Relaxed surfaces of Co2MgGa4Ge (P2)

Miller indices refer to the conventional cell with roughly a = 6.7 Å, b = 6.1 Å, c = 6.2 Å, beta = 90.7°. A slab's termination, or an adsorbate's site, needn't be the most stable one. Unless it was free, the lattice is the bulk crystal's, which may come from another functional.

A (111) slab (12 Co, 24 Ga, 6 Ge and 6 Mg atoms), relaxed in r2SCAN+rVV10 with the first 16 atoms held:
48
Lattice="8.6102 0 0 4.1173 7.9112 0 0 0 24.3754" pbc="T T F"
Mg 10.984 4.818 10.844
Ge 11.372 7.657 10.752
Ga 4.516 0.803 10.933
Ga 1.903 1.933 11.071
Ga 6.153 3.004 11.779
Ga 4.916 5.331 11.877
Co 7.299 5.16 12.027
Ga 9.22 6.434 12.539
Co 6.069 0.784 12.611
Ga 8.922 3.647 12.618
Mg 6.571 7.543 12.709
Ge 8.439 0.753 12.792
Co 11.613 6.418 12.765
Co 1.688 1.993 13.422
Ga 4.121 1.855 13.534
Ga 2.882 4.171 13.624
Mg 6.37 7.463 7.023
Ge 2.794 2.26 7.056
Ga 8.76 3.154 7.234
Ga 6.926 4.908 7.587
Ga 10.286 5.332 8.233
Ga 9.014 7.663 8.353
Mg 6.515 2.052 8.545
Ga 4.483 5.898 8.596
Co 11.324 7.397 8.557
Ga 0.545 0.88 8.861
Co 10.196 3.138 9.104
Co 2.971 0.827 9.219
Ge 3.937 3.077 9.164
Co 5.785 4.325 9.824
Ga 8.193 4.031 9.977
Ga 6.854 6.53 10.028
Ge 7.122 5.225 14.304
Mg 6.738 2.396 14.512
Ga 4.405 6.315 14.573
Ga 10.527 7.506 14.668
Ga 2.213 0.702 15.498
Co 3.27 2.863 15.514
Ga 9.48 3.066 15.51
Co 6.159 6.364 16.07
Ga 5.11 4.151 16.313
Co 7.559 4.171 16.256
Ga 4.58 1.311 16.618
Mg 10.863 5.062 16.711
Ge 8.408 6.431 16.822
Co 10.445 7.715 16.895
Ga 4.137 7.26 17.047
Ga 7.216 1.978 17.167

A (111) slab (12 Co, 24 Ga, 6 Ge and 6 Mg atoms), relaxed in r2SCAN+rVV10 with the first 16 atoms held:
48
Lattice="8.6102 0 0 4.1173 7.9112 0 0 0 24.3874" pbc="T T F"
Ga 10.326 5.374 10.752
Ga 9.089 7.701 10.85
Co 11.472 7.53 10.999
Ga 0.665 0.892 11.511
Co 10.242 3.154 11.583
Ga 4.485 6.016 11.591
Co 3.058 0.876 11.738
Mg 6.626 2.001 11.681
Ge 4.002 3.122 11.765
Co 5.861 4.363 12.395
Ga 8.293 4.224 12.507
Ga 7.055 6.541 12.596
Ge 11.372 7.657 13.316
Mg 10.984 4.818 13.408
Ga 4.516 0.803 13.497
Ga 1.903 1.933 13.636
Ga 6.006 7.629 7.168
Ga 9.098 2.284 7.32
Co 2.75 1.839 7.547
Ga 4.834 3.144 7.601
Mg 2.334 4.484 7.633
Ga 4.578 0.406 7.682
Ge 8.127 5.404 8.077
Co 5.768 5.464 8.053
Co 7.157 3.253 8.245
Co 9.923 6.689 8.841
Ga 6.891 0.981 8.892
Ga 3.767 6.468 8.851
Ge 2.717 2.077 9.725
Mg 6.605 7.155 9.794
Ga 8.734 3.211 9.865
Ga 5.949 4.244 10.028
Ga 4.98 5.507 14.347
Ga 6.325 3.01 14.351
Co 7.334 5.198 14.635
Ga 9.259 6.471 15.119
Co 6.157 0.814 15.163
Co 11.636 6.437 15.239
Ga 8.901 3.756 15.541
Ge 8.579 0.759 15.571
Mg 6.642 7.466 15.741
Co 1.859 2.109 15.883
Ga 4.178 1.8 16.073
Ga 2.966 4.198 16.085
Ge 6.18 4.643 16.747
Ga 4.382 6.308 17.222
Mg 6.995 2.251 17.341
Ga 10.761 7.526 17.33

A (110) slab (24 Co, 48 Ga, 12 Ge and 12 Mg atoms), relaxed in r2SCAN+rVV10 with the first 36 atoms held:
96
Lattice="8.9185 0 0 0.1066 12.3622 0 0 0 27.6416" pbc="T T F"
Ge 8.121 0.909 11.598
Ga 3.654 2.312 11.605
Ge 8.174 7.09 11.598
Ga 3.707 8.493 11.605
Co 2.654 4.185 12.805
Co 7.186 5.28 12.78
Co 2.708 10.366 12.805
Co 7.239 11.461 12.78
Ga 5.137 4.025 12.938
Ge 0.695 5.427 12.918
Ga 5.191 10.206 12.938
Ge 0.749 11.608 12.918
Ga 3.432 0.086 13.304
Ga 3.485 6.267 13.304
Ga 7.794 3.177 13.44
Ga 7.847 9.358 13.44
Ga 6.042 0.964 13.833
Ga 6.096 7.145 13.833
Ga 1.584 2.331 13.876
Ga 1.637 8.512 13.876
Co 8.494 1.074 14
Co 8.547 7.255 14
Co 4.025 2.17 14.065
Co 4.078 8.351 14.065
Ga 3.077 4.041 15.218
Ga 7.59 5.408 15.203
Ga 3.131 10.222 15.218
Ga 7.643 11.589 15.203
Mg 1.394 0.103 15.549
Mg 1.448 6.284 15.549
Mg 5.803 3.195 15.634
Mg 5.856 9.376 15.634
Ge 4.092 0.944 16.036
Ga 8.544 2.347 16.043
Ge 4.146 7.125 16.036
Ga 8.598 8.528 16.043
Ge 2.667 6.95 7.212
Ga 7.168 8.702 7.223
Ga 7.453 6.384 8.283
Ga 2.892 9.204 8.361
Ga 7.425 0.236 8.52
Ga 0.06 4.097 8.506
Co 2.18 5.164 8.548
Ge 4.511 5.288 8.509
Ga 0.132 10.36 8.513
Ge 4.565 11.507 8.491
Ga 2.901 3.003 8.606
Co 6.612 10.492 8.593
Co 2.246 11.352 8.627
Co 6.55 4.312 8.679
Ga 1.05 0.973 9.188
Ga 5.519 2.271 9.191
Ga 0.979 6.992 9.345
Ga 5.447 8.628 9.345
Co 3.522 1.033 9.587
Co 7.943 2.181 9.646
Co 3.551 7.265 9.586
Co 7.967 8.324 9.657
Ga 7.208 4.012 10.845
Ga 2.773 5.394 10.799
Mg 5.701 6.287 10.773
Ga 7.314 10.222 10.808
Ga 2.764 11.606 10.834
Mg 5.563 0.068 10.902
Mg 1.214 9.308 10.861
Mg 1.095 3.15 10.962
Co 3.206 5.32 17.135
Co 7.606 4.223 17.223
Co 7.653 10.395 17.188
Co 3.354 11.487 17.171
Ga 1.315 10.21 17.295
Ga 1.119 4.136 17.41
Ge 5.578 5.252 17.567
Ge 5.71 11.548 17.556
Ga 8.488 0.064 17.836
Ga 3.583 3.149 17.875
Ga 6.701 2.142 18.027
Ga 8.496 6.248 18.164
Ga 4.017 9.436 18.199
Co 4.643 7.224 18.315
Ga 6.684 8.443 18.323
Ga 2.119 0.896 18.408
Co 4.594 1.121 18.436
Ga 2.191 7.253 18.376
Co 0.17 8.467 18.421
Co 0.117 2.217 18.467
Ga 8.307 10.443 19.551
Ga 3.605 5.371 19.696
Ga 7.89 3.954 19.776
Ga 3.796 11.671 19.813
Ga 5.246 3.201 19.913
Mg 6.332 6.179 20.087
Mg 1.921 9.71 20.066
Mg 6.455 0.41 20.171
Mg 1.726 3.339 20.156
Ge 0.323 0.507 20.46

A (11-1) slab (12 Co, 24 Ga, 6 Ge and 6 Mg atoms), relaxed in r2SCAN+rVV10 with the first 16 atoms held:
48
Lattice="8.6102 0 0 -4.2278 7.8527 0 0 0 24.4452" pbc="T T F"
Ga 7.165 0.626 10.779
Mg 6.681 3.479 10.943
Ga 0.367 7.347 10.853
Ga -2.402 6.32 11.101
Ga 1.958 5.239 11.796
Ga 0.721 2.876 11.889
Co 3.114 3.076 11.996
Ga 5.027 1.825 12.631
Mg 2.484 0.672 12.683
Co 1.744 7.415 12.69
Co 7.409 1.893 12.848
Ga 4.572 4.656 12.773
Ga 4.176 7.461 12.862
Co -2.486 6.183 13.468
Ge -0.116 6.337 13.57
Ge -1.301 4.064 13.667
Mg 2.059 0.95 6.964
Ga -1.879 6.222 7.142
Ga 4.461 5.157 7.164
Ga 2.694 3.413 7.545
Ga 6.153 2.943 8.247
Ga 4.844 0.632 8.323
Co 7.155 0.863 8.516
Mg 2.258 6.192 8.642
Ga 0.225 2.418 8.709
Ga -3.767 7.388 8.936
Co -2.698 5.082 9.135
Co -1.304 7.434 9.241
Ga -0.323 5.144 9.321
Co 1.658 3.894 9.815
Ge 2.694 1.735 10.044
Ge 3.99 4.202 10.015
Ga 2.922 2.995 14.377
Ga 0.334 1.742 14.555
Ga 6.376 0.78 14.722
Mg 2.462 5.87 14.655
Ga 5.226 5.162 15.56
Co -0.971 5.357 15.552
Ga -2.026 7.522 15.552
Co 1.878 1.88 16.202
Ga 0.86 4.073 16.372
Co 3.301 4.134 16.373
Mg 6.656 3.173 16.75
Ga 0.322 6.918 16.687
Ga 4.213 1.802 16.796
Co 6.438 0.445 16.938
Ge -0.022 1.129 17.184
Ge 2.906 6.145 17.344

A (010) slab (8 Co, 16 Ga, 4 Ge and 4 Mg atoms), relaxed in r2SCAN+rVV10 with the first 12 atoms held:
32
Lattice="6.1813 0 0 -0.0769 6.6035 0 0 0 26.3447" pbc="T T F"
Mg -0.038 3.302 11.586
Ga 3.091 0 11.736
Co 5.188 0.908 11.667
Co 0.917 5.696 11.667
Ga 0.862 1.019 13.191
Ga 3.915 2.31 13.154
Ga 2.189 4.293 13.154
Ga 5.242 5.585 13.191
Ga -0.038 3.302 14.548
Mg 3.091 0 14.699
Co 2.051 2.364 14.725
Co 4.054 4.239 14.725
Ga 3.867 2.272 7.308
Ga 2.005 4.259 7.42
Ga 5.901 5.684 7.854
Ga 6.077 2.96 8.14
Mg 2.96 0.005 8.247
Co 4.078 4.29 8.702
Co 2.045 2.39 8.879
Ge 0.798 0.894 10.049
Ga 3.961 2.241 10.163
Ga 2.169 4.367 10.181
Ge 5.088 5.531 10.349
Ga 3.99 2.314 16.167
Ga 2.117 4.288 16.17
Ge 0.953 1.144 16.309
Ge 5.152 5.46 16.31
Co 5.169 0.875 17.426
Co 0.936 5.729 17.424
Ga 3.015 6.602 17.903
Mg -0.032 3.302 17.978
Ga 0.005 0.005 19.258
